Relaxed point defects in Bi2TeO6 (Cmce)

Each is one defect in a periodic cell, named by the atoms that it adds and removes. Nearby atoms may have rearranged, and its site needn't be the most stable one. Unless it was free, the lattice is the bulk crystal's, which may come from another functional.

Zn in place of one Bi atom (Bi15O48Te8Zn, charge -1), loosely relaxed in r2SCAN:
72
Lattice="2.6933 -8.3323 5.3858 2.6933 -8.3323 -5.3858 8.0799 8.3323 0" pbc="T T T"
Te 2.694 -8.285 -5.354
Bi 5.318 -5.46 -5.248
O 9.154 -0.329 -4.294
O 6.749 -4.201 -4.018
O 3.802 -8.729 -3.772
O 5.412 -6.501 -3.043
O 7.865 1.83 -3.043
Bi 8.106 -5.504 -2.787
Zn 2.697 -4.808 -2.813
Te 5.389 -8.332 -2.693
Te 8.079 0.005 -2.684
Bi 5.409 -2.9 -2.628
Bi 10.747 -2.916 -2.631
O 5.468 -10.175 -2.354
O 8.183 -1.836 -2.327
O 6.994 -7.98 -1.593
O 4.304 0.321 -1.625
O 9.66 0.46 -1.609
O 4.047 -12.493 -1.375
O 1.351 -4.163 -1.381
O 4.022 -4.18 -1.381
O 6.74 -4.184 -1.347
O 9.437 -4.182 -1.339
O 6.736 4.17 -1.341
O 4.317 -7.986 -1.066
O 9.675 -7.943 -1.075
O 6.992 0.325 -1.055
O 8.154 -10.19 -0.377
O 10.787 -1.819 -0.398
O 8.115 6.545 -0.354
O 5.451 -1.869 -0.33
Bi 5.388 -11.178 -0.112
Bi 2.699 -2.908 -0.087
Bi 8.087 -2.917 -0.079
Te 8.083 -8.36 0.009
Bi 5.365 -5.477 0.027
Te 5.383 -0.028 0.009
Te 10.759 0.014 -0.023
Bi 8.131 2.863 0.015
Bi 10.862 -5.46 0.14
O 5.357 -14.795 0.443
O 2.646 -6.492 0.376
O 7.987 -6.531 0.395
O 5.314 1.811 0.353
O 6.482 -8.774 1.097
O 3.778 -0.401 1.072
O 9.171 -0.373 1.092
O 4.02 -12.418 1.316
O 6.761 -12.414 1.306
O 4.047 -4.2 1.324
O 6.731 -4.211 1.337
O 6.747 4.118 1.329
O 9.434 4.135 1.323
O 9.422 -4.198 1.357
O 9.177 -8.778 1.606
O 3.774 -8.727 1.594
O 6.465 -0.385 1.638
O 5.336 -6.518 2.304
O 7.998 1.838 2.31
Bi 2.699 -5.466 2.613
Bi 8.082 -5.492 2.61
Te 5.375 -8.348 2.688
Te 8.08 0.01 2.703
Bi 5.396 -2.91 2.755
Bi 10.758 -2.865 2.763
O 5.392 -10.184 3.063
O 8.164 -1.824 3.074
O 9.662 0.45 3.805
O 4.024 -4.163 4.012
O 6.72 -4.166 4.051
O 4.287 -7.917 4.292
Bi 8.069 -2.909 5.308

Zn in place of one Bi atom (Bi15O48Te8Zn, charge +1), loosely relaxed in r2SCAN:
72
Lattice="2.6933 -8.3323 5.3858 2.6933 -8.3323 -5.3858 8.0799 8.3323 0" pbc="T T T"
Bi 5.619 -5.384 -5.326
O 9.088 -0.414 -4.28
O 6.939 -4.1 -4.015
O 3.718 -8.819 -3.828
Zn 3.098 -5.383 -3.255
O 4.987 -6.476 -3.031
Bi 8.261 -5.461 -2.762
Bi 5.719 -2.749 -2.763
Te 5.244 -8.303 -2.677
Te 8.015 -0.009 -2.689
Bi 10.922 -2.926 -2.579
O 5.395 -10.161 -2.408
O 7.951 -1.865 -2.353
O 6.813 -7.844 -1.581
O 9.586 0.33 -1.599
O 4.19 0.465 -1.595
O 2.97 -4.436 -1.476
O 6.995 4.171 -1.363
O 4.15 -12.519 -1.338
O 1.517 -4.166 -1.299
O 9.459 -4.176 -1.35
O 6.65 -4.143 -1.323
O 9.521 -7.867 -1.099
O 6.89 0.358 -1.085
O 4.199 -8.094 -1.014
O 7.987 -10.143 -0.421
O 5.233 -1.82 -0.352
O 8.016 6.541 -0.439
O 10.647 -1.893 -0.282
Bi 5.605 -11.203 -0.092
Bi 5.721 5.471 -0.106
Te 7.964 -8.325 -0.011
Te 13.39 -8.312 0.015
Bi 8.213 -2.927 -0.039
Te 5.294 0.025 0.009
Te 10.668 -0.044 0.031
Bi 5.611 -5.562 0.125
Bi 11.017 -5.484 0.123
Bi 2.856 -2.734 0.12
Bi 8.293 2.795 0.111
O 2.495 -6.56 0.441
O 7.826 -6.503 0.43
O 5.29 1.869 0.369
O 5.21 -14.835 0.526
O 6.396 -8.765 1.13
O 9.057 -0.405 1.136
O 3.653 -0.26 1.07
O 4.174 -4.152 1.23
O 6.995 -12.376 1.268
O 9.554 -4.172 1.342
O 6.905 4.116 1.348
O 4.226 -12.534 1.356
O 6.865 -4.252 1.381
O 1.477 -4.159 1.362
O 3.693 -8.748 1.642
O 9.083 -8.747 1.574
O 6.361 -0.376 1.623
O 5.23 -6.498 2.266
O 10.58 -6.522 2.312
O 7.889 1.848 2.305
Bi 2.879 -5.453 2.6
Bi 11.05 -2.882 2.634
Te 5.301 -8.325 2.721
Bi 8.322 -5.467 2.677
Te 7.98 0.021 2.717
Bi 5.613 -2.874 2.757
O 7.992 -1.807 3.104
O 5.308 -10.132 3.171
O 9.526 0.5 3.854
O 4.178 -4.167 3.975
O 6.91 -4.129 4.064
O 4.157 -7.811 4.282

Zn in place of one Bi atom (Bi15O48Te8Zn, charge +3), loosely relaxed in r2SCAN:
72
Lattice="2.6933 -8.3323 5.3858 2.6933 -8.3323 -5.3858 8.0799 8.3323 0" pbc="T T T"
O 9.088 -0.305 -4.329
O 6.749 -4.198 -4.046
O 3.738 -8.821 -3.782
O 5.14 -6.488 -3.074
Zn 3.383 -5.598 -2.99
O 7.792 1.789 -3.011
O 9.583 3.339 -2.866
Bi 8.105 -5.496 -2.791
Te 5.301 -8.33 -2.685
Bi 5.393 -2.946 -2.702
Te 8.049 -0.059 -2.688
Bi 10.889 -2.922 -2.593
O 8.184 -1.915 -2.431
O 5.416 -10.172 -2.301
O 9.324 4.159 -1.855
O 6.875 -7.847 -1.595
O 4.242 0.445 -1.587
O 9.597 0.404 -1.611
O 4.044 -4.267 -1.436
O 9.464 -4.275 -1.364
O 6.757 -4.164 -1.374
O 4.068 -12.512 -1.153
O 4.221 -7.928 -1.084
O 9.597 -7.914 -1.131
O 6.963 0.112 -1.043
O 7.947 -10.131 -0.404
O 7.991 6.58 -0.438
O 5.176 -1.886 -0.301
O 10.75 -1.814 -0.348
Bi 5.594 -11.101 -0.175
Bi 8.18 -2.904 -0.161
Bi 2.993 -2.836 -0.138
Te 8.003 -8.299 0.003
Te 13.418 -8.256 0.042
Bi 5.514 -5.462 0.021
Bi 10.749 -5.546 -0.015
Te 5.33 -0.015 0.001
Te 10.714 0.027 -0.021
Bi 5.448 5.461 0.055
Bi 8.124 2.828 0.172
O 5.412 1.825 0.328
O 2.5 -6.479 0.384
O 8.03 -6.464 0.368
O 5.33 -14.787 0.547
O 6.401 -8.633 1.079
O 9.149 -0.399 1.141
O 3.708 -0.311 1.106
O 6.783 -12.459 1.229
O 1.399 -4.181 1.308
O 6.862 -4.158 1.323
O 4.155 -4.143 1.289
O 9.616 -4.132 1.319
O 6.76 4.142 1.353
O 9.129 -8.771 1.573
O 3.719 -8.635 1.625
O 6.44 -0.459 1.614
O 7.896 1.869 2.254
O 5.247 -6.439 2.356
Bi 2.839 -5.471 2.56
Bi 8.23 -5.405 2.637
Te 5.332 -8.288 2.71
Bi 5.534 -2.883 2.683
Te 8.029 0.043 2.685
Bi 10.445 -2.49 2.77
O 5.403 -10.117 3.078
O 8.205 -1.796 3.103
O 9.577 0.562 3.817
O 4.11 -4.109 3.96
O 6.806 -4.123 4.044
O 9.476 -4.029 4.047
O 4.207 -7.865 4.308
Bi 5.458 -5.425 5.316

Zn in place of one Bi atom (Bi15O48Te8Zn, atomic moments summing to 0.9 μB), relaxed in r2SCAN:
72
Lattice="2.6933 -8.3323 5.3858 2.6933 -8.3323 -5.3858 8.0799 8.3323 0" pbc="T T T"
Bi 5.292 -5.477 -5.232
O 9.159 -0.319 -4.31
O 6.723 -4.196 -4.016
O 3.803 -8.703 -3.786
O 5.435 -6.49 -3.045
O 7.874 1.831 -3.048
Bi 8.074 -5.515 -2.776
Zn 2.69 -4.51 -2.754
Te 5.386 -8.322 -2.7
Te 8.089 0.006 -2.691
Bi 10.709 -2.915 -2.625
Bi 5.463 -2.84 -2.611
O 5.455 -10.174 -2.379
O 8.163 -1.843 -2.341
O 6.999 -7.995 -1.605
O 4.314 0.335 -1.638
O 9.667 0.429 -1.612
O 4.033 -12.478 -1.368
O 6.72 -12.477 -1.36
O 1.365 -4.121 -1.382
O 4.002 -4.138 -1.374
O 6.719 -4.175 -1.34
O 9.423 -4.199 -1.336
O 6.748 4.179 -1.331
O 4.327 -7.987 -1.065
O 9.684 -7.936 -1.084
O 6.999 0.329 -1.056
O 8.161 -10.195 -0.379
O 10.816 -1.831 -0.402
O 8.136 6.541 -0.356
O 5.439 -1.868 -0.342
Bi 5.37 -11.12 -0.176
Bi 8.093 -2.933 -0.064
Te 5.389 -16.613 0.012
Te 8.088 -8.361 0.001
Bi 2.695 -2.841 -0.019
Te 5.383 -0.022 0.001
Te 10.764 0.006 -0.025
Bi 8.115 2.841 0.05
Bi 5.38 -5.501 0.062
Bi 10.873 -5.478 0.156
O 5.353 -14.782 0.354
O 2.636 -6.505 0.39
O 7.98 -6.531 0.388
O 5.314 1.817 0.352
O 6.489 -8.782 1.09
O 3.773 -0.398 1.059
O 9.177 -0.409 1.086
O 4.038 -12.395 1.341
O 6.731 -12.391 1.34
O 4.05 -4.189 1.321
O 6.745 -4.229 1.344
O 6.727 4.098 1.334
O 9.425 4.146 1.317
O 9.44 -4.195 1.36
O 9.181 -8.773 1.6
O 3.789 -8.749 1.587
O 6.463 -0.394 1.629
O 5.336 -6.523 2.284
O 8.005 1.829 2.284
Bi 2.697 -5.463 2.617
Bi 8.1 -5.506 2.624
Te 5.384 -8.358 2.681
Te 8.079 -0.002 2.687
Bi 5.429 -2.911 2.767
Bi 10.685 -2.811 2.782
O 5.42 -10.188 3.085
O 8.157 -1.842 3.065
O 9.673 0.41 3.764
O 6.727 -4.191 4.055
O 4.304 -7.925 4.28
Bi 8.048 -2.926 5.328

Zn in place of one Bi atom (Bi15O48Te8Zn, charge +2, atomic moments summing to 0.9 μB), loosely relaxed in r2SCAN:
72
Lattice="2.6933 -8.3323 5.3858 2.6933 -8.3323 -5.3858 8.0799 8.3323 0" pbc="T T T"
Bi 5.627 -5.363 -5.349
O 9.115 -0.474 -4.285
O 6.902 -4.072 -4.016
O 3.767 -8.827 -3.876
Zn 3.074 -5.493 -3.385
O 4.938 -6.453 -2.969
Bi 5.682 -2.741 -2.753
Te 5.259 -8.269 -2.671
Bi 8.183 -5.448 -2.735
Te 8.032 -0.033 -2.7
O 5.531 -10.144 -2.547
Bi 10.841 -2.933 -2.538
O 7.946 -1.888 -2.354
O 2.623 -1.786 -2.125
O 6.801 -7.816 -1.555
O 3.166 -4.735 -1.57
O 9.619 0.284 -1.625
O 4.195 0.53 -1.598
O 4.135 -12.506 -1.333
O 9.409 -4.182 -1.338
O 6.625 -4.137 -1.323
O 7.068 4.155 -1.35
O 2.023 -4.118 -1.184
O 9.523 -7.873 -1.089
O 6.92 0.34 -1.096
O 4.215 -8.274 -1.018
O 8.06 6.511 -0.456
O 7.965 -10.144 -0.437
O 5.189 -1.77 -0.3
O 10.57 -1.934 -0.216
Bi 5.614 -11.201 -0.1
Bi 5.726 5.465 -0.118
Te 7.962 -8.33 0.002
Te 13.388 -8.338 -0.018
Bi 8.169 -2.9 -0.028
Te 10.66 -0.07 0.035
Te 5.316 0.08 -0.004
Bi 5.559 -5.536 0.11
Bi 10.989 -5.485 0.117
Bi 8.2 2.782 0.194
O 5.411 1.933 0.32
O 2.559 -6.58 0.413
Bi 2.804 -2.487 0.384
O 5.151 -14.861 0.469
O 7.822 -6.512 0.455
O 3.657 -0.054 1.048
O 9.02 -0.349 1.117
O 6.41 -8.807 1.164
O 4.111 -4.103 1.196
O 6.945 -12.383 1.253
O 1.402 -4.104 1.349
O 9.524 -4.14 1.35
O 4.191 -12.549 1.4
O 6.833 -4.269 1.385
O 6.854 4.116 1.378
O 3.692 -8.826 1.641
O 9.097 -8.786 1.563
O 6.342 -0.34 1.639
O 5.182 -6.513 2.242
O 10.592 -6.549 2.282
O 7.874 1.872 2.326
Bi 2.867 -5.431 2.568
Bi 10.995 -2.87 2.582
Te 5.298 -8.332 2.732
Bi 8.313 -5.487 2.668
Bi 5.627 -2.86 2.75
Te 7.962 0.027 2.716
O 7.996 -1.813 3.076
O 9.52 0.465 3.831
O 4.193 -4.177 3.963
O 6.929 -4.135 4.06
O 4.134 -7.779 4.264
